Relaxed structures: Pm-3m TmMg(100) on I-42m Cu2ZnGeS4(001)

2 cells of TmMg(100) on 1 of Cu2ZnGeS4(001), with [01-1] along [100]; the film is strained by −0.4% and −0.4% in the plane and +0.6% along its normal. The learned potential PET-MAD placed the film on the substrate, for up to three pairs of terminations. DFT then relaxed up to 6 Å on each side of the interface, with the rest of the substrate held and the rest of the film rigid, and the same atoms of each slab alone.

The interface (10 Cu, 5 Ge, 8 Mg, 20 S, 8 Tm and 5 Zn atoms), relaxed in r2SCAN+rVV10:
56
Lattice="5.2623 0 0 0 5.2623 0 0 0 53.76" pbc="T T F"
Cu 2.623 0.004 6.787
S 1.218 1.538 7.045
S 4.032 3.737 7.045
Zn 5.259 0.003 8.378
Ge 2.628 2.635 8.422
S 3.899 1.348 9.776
S 1.359 3.926 9.775
Cu 2.632 0.003 11.079
Cu 0.004 2.632 11.052
S 1.276 1.276 12.372
S 3.986 3.986 12.372
Ge 0 0 13.718
Zn 2.631 2.631 13.718
S 3.986 1.276 15.063
S 1.276 3.986 15.063
Cu 2.631 0 16.363
Cu 0 2.631 16.363
S 1.355 1.355 17.663
S 3.907 3.907 17.663
Zn 0 0 19.008
Ge 2.631 2.631 19.008
S 3.907 1.355 20.354
S 1.355 3.907 20.354
Cu 2.631 0 21.653
Cu 0 2.631 21.653
S 1.276 1.276 22.953
S 3.986 3.986 22.953
Ge 0 0 24.298
Zn 2.631 2.631 24.298
S 3.986 1.276 25.644
S 1.276 3.986 25.644
Cu 2.571 0.035 26.971
Cu 5.199 2.708 26.953
S 1.38 1.486 28.247
S 3.791 3.876 28.296
Zn 0.307 4.986 29.084
Ge 2.895 2.333 29.874
S 1.347 3.9 30.777
Cu 3.085 3.736 32.222
S 0.408 1.117 32.735
Tm 3.054 1.105 33.195
Tm 0.373 3.74 33.284
Mg 3.031 3.732 35.156
Mg 0.42 1.105 35.28
Tm 3.062 1.101 37.078
Tm 0.414 3.736 37.117
Mg 0.418 1.102 38.965
Mg 3.049 3.733 38.965
Tm 3.049 1.102 40.844
Tm 0.418 3.733 40.844
Mg 0.42 1.102 42.765
Mg 3.051 3.733 42.765
Tm 3.05 1.101 44.723
Tm 0.419 3.732 44.723
Mg 0.421 1.102 46.729
Mg 3.052 3.733 46.729

The strained slab of Pm-3m TmMg(100) alone (8 Mg and 8 Tm atoms), relaxed in r2SCAN+rVV10:
16
Lattice="5.2623 0 0 0 5.2623 0 0 0 26.88" pbc="T T F"
Tm 3.018 1.106 6.847
Tm 0.386 3.737 6.847
Mg 0.386 1.106 8.668
Mg 3.017 3.737 8.668
Tm 3.017 1.106 10.534
Tm 0.386 3.737 10.534
Mg 0.386 1.106 12.452
Mg 3.017 3.737 12.452
Tm 3.017 1.106 14.331
Tm 0.386 3.737 14.331
Mg 0.388 1.106 16.252
Mg 3.019 3.737 16.252
Tm 3.018 1.105 18.21
Tm 0.387 3.736 18.21
Mg 0.389 1.105 20.216
Mg 3.02 3.736 20.216
